Relaxed structures from a DFT study of interstitial Na at the Si core of the basal 90° Shockley partial in SiC (P63mc)

They can include metastable forms and reference structures, such as a clean host or a free molecule. Learned potentials proposed many of the starting structures, and made any amorphous part.

The defect in the dipole's cell (C448NaSi448, net moment 1 μB), relaxed in r2SCAN:
897
Lattice="19.5527 -20.1928 -1.5565 17.7566 20.1928 1.5522 0 0 12.3107" pbc="T T T"
Si 8.975 -2.386 -0.185
C 8.891 -5.503 -0.063
C 17.586 -17.964 -0.013
Si 19.377 -17.339 -0.007
C 19.459 -15.447 -0.01
Si 15.944 -14.792 -0.01
Si 21.246 -14.824 -0.012
C 15.973 -12.903 -0.011
C 21.286 -12.92 -0.013
Si 14.208 -12.275 -0.011
Si 19.515 -12.288 -0.011
Si 24.854 -12.311 -0.02
C 14.205 -10.401 -0.012
C 19.521 -10.395 -0.011
C 24.866 -10.397 -0.016
Si 12.43 -9.79 -0.013
Si 17.742 -9.765 -0.011
Si 23.083 -9.757 -0.013
Si 28.434 -9.763 -0.018
C 12.411 -7.916 -0.019
C 17.719 -7.872 -0.01
C 23.074 -7.845 -0.011
C 28.446 -7.831 -0.012
Si 8.884 -7.352 -0.035
Si 14.17 -7.283 -0.012
Si 19.487 -7.241 -0.01
Si 24.855 -7.203 -0.011
Si 30.242 -7.214 -0.018
C 14.129 -5.406 -0.009
C 19.432 -5.35 -0.008
C 24.824 -5.288 -0.006
C 30.276 -5.295 -0.022
Si 10.645 -4.887 -0.019
Si 5.412 -4.811 -0.021
Si 15.872 -4.748 -0.007
Si 21.195 -4.707 -0.01
Si 32.115 -4.727 -0.012
Si 26.613 -4.634 0.026
C 10.653 -3.056 -0.009
C 5.495 -2.925 -0.019
C 15.77 -2.857 0.001
C 21.077 -2.81 -0.011
C 32.262 -2.827 -0.012
Si 13.986 -2.254 0.003
Si 3.796 -2.236 0.01
Si 19.256 -2.196 -0.005
Si 30.539 -2.209 -0.023
Si 24.607 -2.11 0.017
C 13.781 -0.366 0.027
C 19.045 -0.311 -0.002
C 36.023 -0.305 -0.005
C 26.537 -2.695 0.088
C 4.059 -0.344 0.071
Si 5.935 0.245 0.123
Si 11.988 0.229 0.07
Si 27.028 0.624 0.439
Si 9.405 0.205 1.201
C 8.074 -3.027 1.362
Si 24.996 0.551 1.432
C 8.967 2.096 1.413
C 20.237 -17.979 1.534
C 22.122 -15.465 1.529
C 16.809 -15.431 1.527
Si 23.922 -14.85 1.522
Si 18.587 -14.809 1.527
C 13.327 -12.881 1.529
C 18.626 -12.912 1.527
C 23.956 -12.938 1.521
Si 16.859 -12.281 1.527
Si 22.18 -12.296 1.525
C 11.549 -10.409 1.527
C 16.86 -10.398 1.527
C 22.191 -10.394 1.526
C 27.541 -10.408 1.52
Si 9.773 -9.806 1.525
Si 15.085 -9.777 1.527
Si 20.408 -9.762 1.527
Si 25.761 -9.756 1.523
C 9.765 -7.942 1.512
C 15.062 -7.893 1.526
C 20.39 -7.861 1.529
C 25.763 -7.831 1.527
Si 11.53 -7.324 1.526
Si 16.822 -7.257 1.529
Si 22.165 -7.227 1.528
Si 27.551 -7.192 1.531
C 6.259 -5.455 1.515
C 11.509 -5.464 1.529
C 16.77 -5.371 1.531
C 22.115 -5.331 1.53
C 27.558 -5.266 1.543
Si 8.031 -4.876 1.457
Si 13.241 -4.787 1.529
Si 18.522 -4.726 1.531
Si 23.886 -4.679 1.532
Si 29.391 -4.661 1.528
C 2.897 -2.871 1.541
C 13.166 -2.896 1.541
C 18.407 -2.832 1.534
C 23.761 -2.782 1.539
C 29.468 -2.75 1.52
Si 6.376 -2.357 1.526
Si 11.395 -2.31 1.526
Si 16.604 -2.216 1.541
Si 21.922 -2.172 1.535
Si 33.163 -2.177 1.544
C 21.676 -0.289 1.535
C 33.386 -0.286 1.509
Si 19.878 0.331 1.542
Si 35.182 0.338 1.528
C 14.377 2.178 1.55
C 19.714 2.223 1.543
Si 5.183 2.797 1.543
Si 10.75 2.758 1.515
Si 16.147 2.822 1.546
Si 21.456 2.87 1.543
Si 31.867 2.901 1.541
C 5.251 4.699 1.535
C 10.687 4.66 1.53
C 16.065 4.713 1.543
C 21.391 4.753 1.547
C 31.924 4.783 1.544
Si 7.057 5.308 1.508
Si 12.468 5.315 1.539
Si 17.834 5.356 1.543
C 7.079 7.23 1.526
C 12.444 7.226 1.54
C 17.797 7.251 1.544
C 23.116 7.287 1.549
C 28.426 7.325 1.544
Si 10.655 7.852 1.537
Si 16.013 7.869 1.543
Si 21.34 7.89 1.546
C 10.659 9.771 1.54
C 16.009 9.763 1.543
C 21.329 9.767 1.543
C 26.644 9.778 1.539
Si 14.232 10.398 1.542
Si 19.559 10.397 1.543
Si 24.868 10.385 1.541
C 14.257 12.304 1.545
C 19.574 12.287 1.544
C 24.867 12.252 1.535
Si 16.046 12.926 1.545
Si 21.35 12.9 1.542
C 16.105 14.82 1.548
C 21.393 14.781 1.543
Si 17.902 15.449 1.548
C 11.154 -0.421 1.592
C 1.352 -0.316 1.551
C 16.385 -0.331 1.559
Si 3.158 0.305 1.568
Si 14.564 0.285 1.583
Si 29.965 0.425 1.553
C 3.357 2.195 1.551
C 30.087 2.3 1.557
C 24.884 2.406 1.56
Si 26.642 3.019 1.62
C 26.657 4.862 1.579
Si 23.141 5.411 1.555
Si 28.424 5.462 1.55
Si 26.65 7.919 1.55
C 18.019 17.344 1.555
Si 16.275 17.994 1.552
Si 27.626 -2.113 1.657
C 28.12 -0.213 1.74
C 6.748 -0.522 1.758
C 8.279 -0.527 2.472
Si 8.81 -2.356 2.905
Si 8.884 -7.339 3.046
C 8.88 -5.479 3.02
Si 10.619 -4.831 3.049
Si 24.661 -2.118 3.048
C 24.382 -0.237 3.018
C 30.828 -0.25 3.026
Si 7.942 2.72 2.971
C 7.955 4.643 3.025
C 17.579 -17.964 3.066
Si 19.37 -17.341 3.068
C 19.455 -15.447 3.067
Si 15.951 -14.784 3.067
Si 21.243 -14.822 3.066
C 15.979 -12.898 3.068
C 21.285 -12.919 3.064
Si 14.21 -12.278 3.069
Si 19.513 -12.288 3.066
Si 24.856 -12.312 3.057
C 14.207 -10.404 3.067
C 19.52 -10.395 3.066
C 24.867 -10.398 3.062
Si 12.433 -9.795 3.065
Si 17.741 -9.767 3.067
Si 23.084 -9.757 3.065
Si 28.434 -9.763 3.062
C 12.418 -7.926 3.06
C 17.718 -7.874 3.067
C 23.075 -7.845 3.066
C 28.445 -7.832 3.07
Si 14.172 -7.284 3.063
Si 19.486 -7.242 3.068
Si 24.857 -7.203 3.067
Si 30.239 -7.21 3.072
C 14.131 -5.407 3.064
C 19.431 -5.352 3.07
C 24.828 -5.291 3.067
C 30.268 -5.29 3.079
Si 5.413 -4.817 3.065
Si 15.871 -4.746 3.07
Si 21.193 -4.708 3.069
Si 32.096 -4.703 3.072
Si 26.617 -4.634 3.078
C 5.501 -2.94 3.072
C 10.576 -2.936 3.056
C 15.766 -2.853 3.077
C 21.07 -2.815 3.071
C 32.194 -2.805 3.074
C 26.556 -2.698 3.093
Si 3.792 -2.246 3.08
Si 13.976 -2.247 3.085
Si 19.253 -2.198 3.075
Si 30.424 -2.111 3.073
C 13.695 -0.366 3.14
C 3.978 -0.349 3.11
C 19.035 -0.314 3.074
C 36.014 -0.302 3.079
Si 5.769 0.242 3.145
Si 0.515 0.324 3.096
Si 17.237 0.312 3.086
Si 22.527 0.365 3.06
Si 32.577 0.364 3.054
C 6.07 2.133 3.067
C 11.659 2.12 3.086
C 17.063 2.205 3.083
C 22.34 2.251 3.086
C 32.713 2.256 3.076
Si 2.491 2.831 3.092
Si 13.449 2.782 3.089
Si 18.816 2.845 3.081
Si 24.052 2.944 3.113
Si 34.492 2.874 3.078
Si 29.273 3.003 3.096
C 13.375 4.681 3.08
C 18.737 4.732 3.082
C 24.023 4.811 3.107
C 29.299 4.853 3.084
Si 9.758 5.278 3.064
Si 15.154 5.335 3.082
Si 20.496 5.377 3.085
Si 31.073 5.438 3.084
Si 25.776 5.453 3.115
C 9.759 7.208 3.074
C 15.122 7.238 3.082
C 20.462 7.265 3.084
C 25.768 7.317 3.095
Si 7.979 7.862 3.068
Si 13.333 7.858 3.081
Si 18.682 7.879 3.082
Si 23.992 7.908 3.089
Si 29.312 7.92 3.084
C 13.334 9.765 3.082
C 18.673 9.765 3.082
C 23.983 9.773 3.081
Si 11.556 10.415 3.08
Si 16.9 10.398 3.082
Si 22.212 10.393 3.081
C 11.574 12.338 3.084
C 16.923 12.296 3.084
C 22.219 12.272 3.08
Si 13.375 12.939 3.086
Si 18.704 12.918 3.084
Si 23.992 12.87 3.074
C 13.427 14.837 3.09
C 18.76 14.807 3.087
Si 20.545 15.428 3.084
Si 15.239 15.46 3.089
C 15.358 17.359 3.095
Si 18.922 17.981 3.095
Si 11.817 0.22 3.187
C 27.518 2.385 3.153
Si 27.875 0.577 3.458
Si 8.34 0.215 4.293
C 8.06 -3.006 4.496
Si 29.969 0.541 4.479
C 8.796 2.082 4.502
C 20.234 -17.977 4.606
Si 22.041 -17.357 4.611
C 22.122 -15.463 4.603
C 16.806 -15.435 4.607
Si 18.587 -14.809 4.607
Si 23.92 -14.85 4.596
C 13.324 -12.89 4.608
C 18.625 -12.912 4.606
C 23.955 -12.937 4.596
Si 16.859 -12.281 4.607
Si 22.18 -12.296 4.602
C 11.55 -10.41 4.604
C 16.86 -10.397 4.606
C 22.191 -10.394 4.603
C 27.54 -10.41 4.597
Si 9.774 -9.807 4.6
Si 15.084 -9.775 4.605
Si 20.409 -9.762 4.605
Si 25.761 -9.756 4.601
C 9.766 -7.944 4.584
C 15.061 -7.891 4.604
C 20.391 -7.86 4.606
C 25.762 -7.831 4.605
Si 11.529 -7.322 4.59
Si 16.822 -7.257 4.606
Si 22.167 -7.224 4.606
Si 27.547 -7.185 4.61
C 6.26 -5.462 4.597
C 11.507 -5.458 4.582
C 16.768 -5.371 4.608
C 22.121 -5.325 4.607
C 27.537 -5.25 4.621
Si 8.023 -4.867 4.556
Si 13.247 -4.798 4.603
Si 18.521 -4.727 4.609
Si 23.897 -4.671 4.606
Si 29.343 -4.612 4.606
C 2.9 -2.866 4.621
C 13.18 -2.918 4.613
C 18.403 -2.834 4.612
C 23.799 -2.767 4.599
C 29.34 -2.634 4.6
Si 11.414 -2.364 4.626
Si 6.38 -2.297 4.608
Si 16.604 -2.217 4.616
Si 21.936 -2.172 4.604
Si 33.138 -2.174 4.61
C 1.37 -0.317 4.642
C 16.397 -0.331 4.624
C 21.676 -0.293 4.586
C 33.368 -0.283 4.608
Si 14.589 0.287 4.64
Si 19.877 0.329 4.605
Si 35.169 0.34 4.619
Si 25.105 0.395 4.608
C 3.371 2.19 4.634
C 14.393 2.181 4.623
C 19.71 2.222 4.619
C 24.948 2.291 4.636
C 30.14 2.391 4.621
Si 10.68 2.685 4.598
Si 5.204 2.784 4.628
Si 16.155 2.825 4.621
Si 21.45 2.869 4.622
Si 31.894 2.938 4.62
C 10.654 4.62 4.609
C 5.258 4.689 4.615
C 16.069 4.715 4.62
C 21.388 4.754 4.624
C 31.94 4.809 4.62
Si 7.064 5.294 4.587
Si 12.45 5.295 4.616
Si 17.836 5.358 4.621
Si 23.134 5.422 4.633
Si 28.425 5.451 4.635
C 7.082 7.223 4.603
C 12.436 7.215 4.617
C 17.798 7.252 4.621
C 23.112 7.295 4.627
C 28.426 7.318 4.625
Si 10.653 7.852 4.614
Si 16.014 7.869 4.62
Si 21.337 7.893 4.624
Si 26.651 7.918 4.63
C 10.659 9.771 4.617
C 16.009 9.764 4.621
C 21.328 9.769 4.621
C 26.644 9.777 4.618
Si 14.232 10.4 4.621
Si 19.558 10.397 4.621
Si 24.869 10.387 4.618
C 14.257 12.306 4.624
C 19.574 12.286 4.622
C 24.868 12.256 4.612
Si 16.047 12.927 4.624
Si 21.349 12.899 4.62
C 16.105 14.821 4.627
C 21.393 14.779 4.621
Si 17.901 15.45 4.627
C 18.018 17.348 4.635
Si 16.272 17.996 4.635
Si 27.38 -2.061 4.677
C 6.596 -0.401 4.687
Si 3.186 0.3 4.666
Si 26.661 2.979 4.682
C 26.659 4.838 4.654
C 11.023 -0.534 4.835
C 26.885 -0.229 4.802
C 9.482 -0.554 5.513
Si 8.975 -2.385 5.97
C 17.584 -17.965 6.14
Si 19.375 -17.34 6.147
C 19.458 -15.448 6.145
Si 15.942 -14.794 6.146
Si 21.245 -14.824 6.143
C 15.973 -12.904 6.145
C 21.286 -12.921 6.142
Si 14.208 -12.275 6.144
Si 19.514 -12.288 6.143
Si 24.854 -12.311 6.135
C 14.205 -10.401 6.143
C 19.521 -10.395 6.143
C 24.866 -10.398 6.139
Si 12.43 -9.79 6.142
Si 17.742 -9.766 6.144
Si 23.083 -9.757 6.142
Si 28.434 -9.765 6.137
C 12.411 -7.916 6.137
C 17.718 -7.873 6.144
C 23.075 -7.845 6.144
C 28.445 -7.836 6.143
Si 8.884 -7.352 6.121
Si 14.17 -7.283 6.143
Si 19.486 -7.242 6.145
Si 24.857 -7.201 6.144
Si 30.238 -7.211 6.135
C 8.891 -5.503 6.092
C 14.128 -5.406 6.146
C 19.431 -5.352 6.146
C 24.827 -5.287 6.149
C 30.265 -5.292 6.131
Si 10.645 -4.887 6.136
Si 5.413 -4.811 6.134
Si 15.871 -4.748 6.148
Si 21.193 -4.708 6.144
Si 32.087 -4.692 6.142
C 10.653 -3.056 6.146
C 5.496 -2.925 6.136
C 21.071 -2.813 6.141
C 32.169 -2.786 6.138
Si 19.253 -2.197 6.148
Si 30.38 -2.109 6.124
C 24.222 -0.259 6.106
C 36.022 -0.305 6.148
C 30.644 -0.218 6.08
Si 22.476 0.354 6.131
Si 32.506 0.374 6.127
C 11.686 2.121 6.141
Si 7.952 2.723 6.09
C 7.958 4.646 6.125
Si 9.758 5.282 6.144
Si 7.979 7.861 6.145
Si 26.617 -4.623 6.179
C 15.77 -2.857 6.156
C 26.561 -2.688 6.237
Si 13.985 -2.254 6.158
Si 3.797 -2.236 6.165
Si 24.632 -2.113 6.164
C 13.78 -0.366 6.182
C 4.061 -0.344 6.226
C 19.042 -0.312 6.153
Si 11.988 0.229 6.226
Si 0.508 0.325 6.165
Si 17.23 0.312 6.166
C 6.101 2.141 6.183
C 17.06 2.204 6.163
C 22.337 2.249 6.155
C 32.7 2.256 6.155
C 27.511 2.354 6.232
Si 13.461 2.795 6.153
Si 18.815 2.843 6.16
Si 24.057 2.938 6.159
Si 34.484 2.867 6.157
Si 29.269 2.951 6.177
C 13.38 4.688 6.155
C 18.736 4.73 6.16
C 24.024 4.806 6.162
C 29.291 4.822 6.17
Si 15.157 5.338 6.157
Si 20.495 5.375 6.162
Si 25.78 5.446 6.186
Si 31.064 5.423 6.161
C 9.76 7.21 6.151
C 15.123 7.24 6.158
C 20.461 7.264 6.162
C 25.768 7.312 6.17
Si 13.334 7.857 6.155
Si 18.682 7.879 6.161
Si 23.993 7.907 6.165
Si 29.312 7.921 6.161
C 13.335 9.763 6.157
C 18.673 9.765 6.16
C 23.984 9.772 6.158
Si 11.557 10.411 6.157
Si 16.9 10.398 6.16
Si 22.212 10.392 6.159
C 11.578 12.33 6.16
C 16.923 12.295 6.162
C 22.219 12.271 6.158
Si 13.374 12.945 6.162
Si 18.704 12.918 6.161
Si 23.993 12.867 6.153
C 13.424 14.845 6.165
C 18.761 14.808 6.164
Si 20.546 15.431 6.163
Si 15.233 15.464 6.165
C 15.344 17.363 6.169
Si 18.925 17.981 6.176
Si 5.936 0.245 6.278
Si 27.162 0.538 6.536
Si 9.405 0.205 7.356
C 8.075 -3.027 7.518
Si 8.032 -4.876 7.612
Si 25.066 0.534 7.562
C 8.967 2.096 7.568
C 20.237 -17.979 7.687
C 22.122 -15.465 7.684
C 16.81 -15.431 7.683
Si 23.922 -14.85 7.677
Si 18.588 -14.809 7.682
C 13.327 -12.881 7.684
C 18.626 -12.912 7.682
C 23.956 -12.938 7.676
Si 16.859 -12.281 7.682
Si 22.18 -12.296 7.68
C 11.549 -10.409 7.682
C 16.86 -10.397 7.682
C 22.191 -10.394 7.681
C 27.54 -10.41 7.676
Si 9.774 -9.806 7.68
Si 15.085 -9.777 7.683
Si 20.408 -9.763 7.682
Si 25.76 -9.758 7.678
C 9.765 -7.942 7.667
C 15.062 -7.893 7.681
C 20.389 -7.862 7.683
C 25.762 -7.834 7.682
Si 11.53 -7.325 7.681
Si 16.822 -7.257 7.684
Si 22.163 -7.229 7.683
Si 27.551 -7.197 7.684
C 6.259 -5.455 7.671
C 11.509 -5.464 7.684
C 16.769 -5.371 7.686
C 22.112 -5.333 7.684
C 27.557 -5.276 7.693
Si 13.241 -4.787 7.685
Si 18.522 -4.727 7.686
Si 23.882 -4.681 7.682
Si 29.389 -4.664 7.684
C 2.897 -2.871 7.695
C 13.166 -2.896 7.697
C 18.405 -2.833 7.689
C 23.749 -2.786 7.676
C 29.454 -2.764 7.686
Si 6.377 -2.357 7.681
Si 11.395 -2.31 7.681
Si 16.603 -2.216 7.696
Si 21.917 -2.174 7.681
Si 33.134 -2.176 7.677
Si 27.66 -2.093 7.743
C 11.154 -0.421 7.747
C 1.353 -0.316 7.705
C 16.384 -0.331 7.714
C 21.675 -0.292 7.683
C 33.379 -0.285 7.65
Si 3.158 0.305 7.723
Si 14.564 0.285 7.738
Si 19.878 0.33 7.694
Si 35.176 0.338 7.675
Si 29.931 0.4 7.675
C 3.357 2.195 7.705
C 14.377 2.178 7.705
C 19.715 2.223 7.697
C 30.083 2.291 7.713
C 24.904 2.387 7.711
Si 5.183 2.797 7.698
Si 10.75 2.757 7.67
Si 16.147 2.822 7.701
Si 21.457 2.869 7.695
Si 31.86 2.895 7.696
C 5.251 4.699 7.69
C 10.687 4.66 7.685
C 16.064 4.713 7.698
C 21.391 4.753 7.701
C 26.663 4.846 7.733
C 31.923 4.78 7.7
Si 7.057 5.308 7.663
Si 12.467 5.315 7.694
Si 17.834 5.356 7.698
Si 23.141 5.409 7.708
Si 28.424 5.46 7.704
C 7.079 7.23 7.681
C 12.444 7.225 7.695
C 17.797 7.251 7.699
C 23.116 7.286 7.704
C 28.425 7.324 7.7
Si 10.655 7.852 7.692
Si 16.012 7.869 7.698
Si 21.34 7.89 7.701
Si 26.651 7.918 7.705
C 10.659 9.77 7.695
C 16.008 9.763 7.698
C 21.329 9.767 7.698
C 26.644 9.778 7.695
Si 14.231 10.399 7.697
Si 19.559 10.397 7.699
Si 24.868 10.385 7.696
C 14.256 12.306 7.699
C 19.575 12.287 7.699
C 24.867 12.252 7.691
Si 16.045 12.927 7.7
Si 21.351 12.9 7.697
C 16.103 14.821 7.702
C 21.394 14.781 7.698
Si 17.9 15.449 7.703
C 18.015 17.345 7.709
Si 16.268 17.995 7.706
Si 26.658 2.991 7.764
C 6.748 -0.522 7.913
C 28.156 -0.242 7.904
C 8.279 -0.526 8.627
Si 8.81 -2.356 9.061
C 30.844 -0.252 9.149
Si 7.942 2.72 9.127
C 17.583 -17.964 9.22
Si 19.373 -17.34 9.222
C 19.456 -15.447 9.222
Si 15.956 -14.78 9.222
Si 21.244 -14.822 9.222
C 15.98 -12.895 9.223
C 21.285 -12.919 9.219
Si 14.211 -12.277 9.225
Si 19.513 -12.288 9.221
Si 24.856 -12.313 9.213
C 14.207 -10.404 9.223
C 19.52 -10.395 9.222
C 24.867 -10.399 9.218
Si 12.433 -9.794 9.22
Si 17.741 -9.767 9.222
Si 23.083 -9.759 9.22
Si 28.434 -9.764 9.217
C 12.418 -7.926 9.215
C 17.718 -7.874 9.223
C 23.072 -7.848 9.222
C 28.445 -7.835 9.224
Si 8.884 -7.339 9.201
Si 14.172 -7.284 9.218
Si 19.486 -7.243 9.223
Si 24.853 -7.208 9.221
Si 30.241 -7.216 9.224
C 8.88 -5.479 9.175
C 14.131 -5.407 9.219
C 19.43 -5.352 9.225
C 24.82 -5.299 9.22
C 30.273 -5.304 9.229
Si 5.413 -4.817 9.22
Si 10.619 -4.831 9.205
Si 15.871 -4.746 9.226
Si 21.192 -4.709 9.223
Si 26.607 -4.653 9.212
Si 32.099 -4.706 9.224
C 5.501 -2.94 9.228
C 10.576 -2.937 9.211
C 15.767 -2.853 9.233
C 21.07 -2.816 9.223
C 32.203 -2.808 9.229
C 26.507 -2.722 9.165
Si 3.791 -2.246 9.235
Si 13.976 -2.247 9.241
Si 19.253 -2.198 9.228
Si 24.629 -2.119 9.178
Si 30.432 -2.125 9.218
C 19.034 -0.314 9.227
C 36.014 -0.302 9.227
C 24.378 -0.237 9.152
Si 0.515 0.324 9.248
Si 17.237 0.312 9.241
Si 22.528 0.364 9.201
Si 32.59 0.362 9.197
C 6.07 2.133 9.222
C 11.659 2.12 9.241
C 17.063 2.205 9.237
C 22.341 2.25 9.236
C 32.716 2.256 9.231
Si 2.491 2.831 9.246
Si 13.449 2.782 9.245
Si 18.816 2.845 9.234
Si 34.495 2.874 9.232
Si 29.275 3.006 9.243
C 7.955 4.643 9.181
C 13.375 4.681 9.236
C 18.736 4.732 9.236
C 29.299 4.854 9.239
Si 9.758 5.278 9.219
Si 15.154 5.335 9.238
Si 20.495 5.377 9.239
Si 31.073 5.439 9.238
C 9.759 7.207 9.229
C 15.122 7.238 9.237
C 20.461 7.264 9.239
C 25.768 7.314 9.247
Si 7.978 7.861 9.223
Si 13.333 7.858 9.236
Si 18.682 7.879 9.237
Si 23.993 7.907 9.242
Si 29.311 7.92 9.239
C 13.334 9.764 9.236
C 18.673 9.765 9.237
C 23.984 9.772 9.236
Si 11.556 10.414 9.233
Si 16.9 10.398 9.237
Si 22.212 10.392 9.237
C 11.574 12.337 9.235
C 16.923 12.295 9.238
C 22.219 12.271 9.235
Si 13.372 12.946 9.236
Si 18.704 12.918 9.238
Si 23.992 12.87 9.229
C 13.42 14.847 9.236
C 18.76 14.807 9.24
Si 20.545 15.428 9.239
Si 15.232 15.464 9.24
C 15.342 17.362 9.241
Si 18.922 17.981 9.248
C 13.695 -0.366 9.295
C 3.978 -0.349 9.265
Si 5.769 0.242 9.3
Si 11.817 0.22 9.342
C 27.526 2.373 9.316
Si 24.056 2.938 9.255
C 24.024 4.806 9.257
Si 25.778 5.449 9.263
Si 27.875 0.562 9.613
Si 8.34 0.214 10.449
Si 30.059 0.586 10.586
C 9.766 -7.944 10.74
Si 11.528 -7.322 10.745
C 11.507 -5.458 10.737
Si 8.023 -4.867 10.711
C 8.06 -3.006 10.651
C 29.403 -2.685 10.748
Si 33.17 -2.178 10.748
Si 27.189 -2.136 10.743
C 21.674 -0.291 10.734
Si 25.07 0.404 10.747
C 8.796 2.082 10.658
Si 7.064 5.294 10.742
C 20.235 -17.977 10.762
Si 22.042 -17.357 10.766
C 22.122 -15.462 10.758
C 16.81 -15.432 10.762
Si 18.589 -14.807 10.763
Si 23.921 -14.85 10.751
C 13.323 -12.889 10.764
C 18.626 -12.911 10.761
C 23.956 -12.937 10.752
Si 16.86 -12.28 10.763
Si 22.18 -12.296 10.757
C 11.55 -10.409 10.759
C 16.86 -10.396 10.762
C 22.191 -10.395 10.759
C 27.54 -10.41 10.753
Si 9.774 -9.807 10.755
Si 15.085 -9.774 10.761
Si 20.408 -9.762 10.76
Si 25.761 -9.756 10.756
C 15.061 -7.89 10.76
C 20.39 -7.86 10.761
C 25.761 -7.831 10.76
Si 16.822 -7.256 10.761
Si 22.166 -7.225 10.761
Si 27.547 -7.184 10.762
C 6.26 -5.462 10.752
C 16.769 -5.371 10.764
C 22.12 -5.325 10.762
C 27.537 -5.243 10.771
Si 13.247 -4.798 10.759
Si 18.522 -4.726 10.764
Si 23.895 -4.674 10.759
Si 29.358 -4.625 10.752
C 2.899 -2.866 10.776
C 13.181 -2.918 10.768
C 18.405 -2.833 10.768
C 23.794 -2.766 10.75
Si 11.415 -2.364 10.781
Si 6.38 -2.297 10.764
Si 16.605 -2.216 10.772
Si 21.931 -2.171 10.757
C 6.596 -0.401 10.843
C 1.368 -0.317 10.796
C 16.398 -0.331 10.779
C 33.382 -0.285 10.757
Si 3.185 0.3 10.821
Si 14.589 0.287 10.796
Si 19.875 0.33 10.757
Si 35.179 0.34 10.771
C 3.371 2.19 10.789
C 14.393 2.181 10.778
C 19.709 2.222 10.772
C 24.938 2.296 10.79
C 30.152 2.413 10.775
Si 10.68 2.684 10.753
Si 5.204 2.784 10.783
Si 16.155 2.825 10.776
Si 21.449 2.87 10.773
Si 31.909 2.95 10.775
Si 26.653 2.985 10.829
C 10.654 4.62 10.765
C 5.258 4.689 10.77
C 16.069 4.714 10.775
C 21.388 4.754 10.777
C 26.657 4.84 10.805
C 31.945 4.815 10.776
Si 12.45 5.295 10.771
Si 17.837 5.357 10.776
Si 23.134 5.422 10.783
Si 28.424 5.451 10.788
C 7.082 7.222 10.759
C 12.436 7.214 10.772
C 17.799 7.252 10.776
C 23.112 7.294 10.781
C 28.426 7.318 10.78
Si 10.653 7.852 10.769
Si 16.014 7.869 10.775
Si 21.337 7.893 10.778
Si 26.651 7.917 10.783
C 10.659 9.771 10.772
C 16.009 9.763 10.775
C 21.328 9.769 10.776
C 26.644 9.776 10.772
Si 14.232 10.4 10.774
Si 19.558 10.397 10.776
Si 24.869 10.387 10.773
C 14.257 12.306 10.774
C 19.574 12.286 10.777
C 24.868 12.256 10.767
Si 16.046 12.927 10.776
Si 21.349 12.899 10.775
C 16.105 14.821 10.777
C 21.393 14.779 10.776
Si 17.901 15.45 10.779
C 18.018 17.348 10.785
Si 16.272 17.995 10.779
C 26.825 -0.23 10.947
C 11.023 -0.534 10.991
C 9.482 -0.554 11.668
Na 28.677 -0.898 12.004
C 30.725 -0.223 12.244
Si 7.952 2.723 12.245
C 24.203 -0.255 12.262
Si 0.509 0.325 12.322
Si 17.232 0.312 12.322
Si 22.46 0.356 12.284
Si 32.545 0.378 12.287
C 6.101 2.141 12.338
C 11.686 2.122 12.297
C 17.061 2.204 12.318
C 22.329 2.25 12.309
C 32.711 2.26 12.311
Si 13.461 2.795 12.308
Si 18.816 2.843 12.315
Si 24.045 2.947 12.312
Si 34.493 2.87 12.313
Si 29.265 2.954 12.335
C 7.958 4.646 12.28
C 13.38 4.688 12.311
C 18.737 4.73 12.316
C 24.021 4.811 12.316
C 29.289 4.822 12.325
Si 9.759 5.282 12.299
Si 15.157 5.338 12.312
Si 20.496 5.375 12.317
Si 31.065 5.425 12.316
Si 25.777 5.451 12.338
C 9.76 7.21 12.306
C 15.124 7.239 12.313
C 20.462 7.264 12.317
C 25.767 7.315 12.324
Si 7.979 7.861 12.301
Si 13.334 7.857 12.31
Si 18.682 7.879 12.316
Si 23.992 7.907 12.32
Si 29.312 7.921 12.316
C 13.336 9.762 12.312
C 18.673 9.765 12.315
C 23.983 9.773 12.313
Si 11.558 10.41 12.312
Si 16.9 10.397 12.315
Si 22.211 10.392 12.314
C 11.579 12.327 12.315
C 16.922 12.296 12.316
C 22.219 12.271 12.313
Si 13.377 12.937 12.314
Si 18.704 12.918 12.316
Si 23.993 12.867 12.308
C 13.432 14.834 12.314
C 18.76 14.808 12.318
Si 20.545 15.431 12.318
Si 15.241 15.46 12.317
C 15.362 17.358 12.318
Si 18.924 17.981 12.329
C 27.493 2.379 12.39
